Relaxed structures: AlAs0.3125Sb0.6875/In0.125Ga0.875As0.125Sb0.875 on InP(001)

Each layer is strained to the substrate's lattice, and an alloy is one quasirandom cell.

A superlattice of the two layers (Al24As12Ga21In3Sb36), relaxed in r2SCAN:
96
Lattice="8.3226 0 0 0 8.3226 0 0 0 37.2848" pbc="T T T"
Al 0.033 4.168 0.672
Al 4.138 4.149 0.801
Al 4.059 0.005 0.928
Al 0.097 8.31 0.851
Sb 6.29 4.179 2.313
Sb 2.039 4.17 2.358
As 2.048 8.297 2.383
Sb 6.269 8.309 2.402
Al 1.977 1.982 3.823
Al 6.371 2.116 3.933
Al 2.063 6.322 3.901
Al 6.256 6.211 4.004
Sb 4.137 2.095 5.339
As 4.125 6.222 5.33
As 0.05 2.092 5.367
As 0.034 6.231 5.355
Al 0.011 8.318 6.705
Al 0.103 4.171 6.788
Al 4.158 8.213 6.776
Al 4.05 4.262 6.859
As 2.058 4.183 8.321
Sb 6.255 4.178 8.344
Sb 2.063 8.313 8.341
Sb 6.265 8.307 8.326
Al 2.074 2.197 9.81
Al 2.06 6.136 9.831
Al 6.241 2.062 9.933
Al 6.259 6.262 9.957
Sb 0.038 2.08 11.501
Sb 4.115 2.068 11.484
Sb 0.042 6.245 11.504
Sb 4.117 6.256 11.484
Al 4.019 0 13.145
Al 4.169 4.162 13.059
Al 8.307 4.176 13.091
Al 0.129 8.308 13.132
Sb 2.091 4.181 14.647
Sb 6.246 8.302 14.61
Sb 6.223 4.188 14.692
As 2.063 8.299 14.674
Al 2.005 1.994 16.106
Al 6.329 2.055 16.214
Al 2.09 6.323 16.199
Al 6.214 6.277 16.306
As 0.039 2.129 17.575
As 0.024 6.198 17.574
Sb 4.131 2.038 17.68
As 4.117 6.305 17.688
Ga 0.024 4.165 18.987
In 0.073 0 19.134
Ga 4.135 4.261 19.09
Ga 4.076 8.246 19.246
Sb 2.051 4.163 20.649
Sb 6.268 4.177 20.621
As 2.135 8.315 20.752
Sb 6.181 8.305 20.786
Ga 2.084 2.005 22.191
Ga 2.071 6.311 22.162
Ga 6.245 2.121 22.269
Ga 6.263 6.197 22.294
Sb 4.143 2.082 23.815
Sb 0.051 6.245 23.816
Sb 4.12 6.232 23.779
Sb 0.022 2.068 23.852
Ga 0.048 4.188 25.426
Ga 4.116 4.172 25.368
Ga 0.022 8.284 25.437
Ga 4.137 8.302 25.375
Sb 6.207 4.262 26.919
Sb 6.214 8.216 26.941
Sb 2.12 4.179 27.031
Sb 2.107 8.306 27.04
Ga 2.112 2.094 28.586
In 6.224 2.079 28.585
Ga 2.189 6.231 28.664
Ga 6.119 6.24 28.658
Sb 8.319 6.184 30.115
Sb 0.098 2.149 30.217
As 4.145 6.255 30.199
Sb 4.074 2.063 30.29
Ga 4.157 4.276 31.701
Ga 0.003 4.2 31.8
Ga 4.068 8.209 31.772
In 0.112 8.293 31.885
Sb 2.112 4.203 33.332
Sb 6.213 4.183 33.356
As 2.217 8.28 33.41
Sb 6.13 8.298 33.389
Ga 2.139 2.001 34.809
Ga 6.194 2.069 34.936
Ga 2.134 6.32 34.878
Ga 6.213 6.251 34.976
Sb 0.044 2.023 36.421
Sb 0.044 6.297 36.443
Sb 4.121 2.045 36.529
Sb 4.136 6.27 36.559
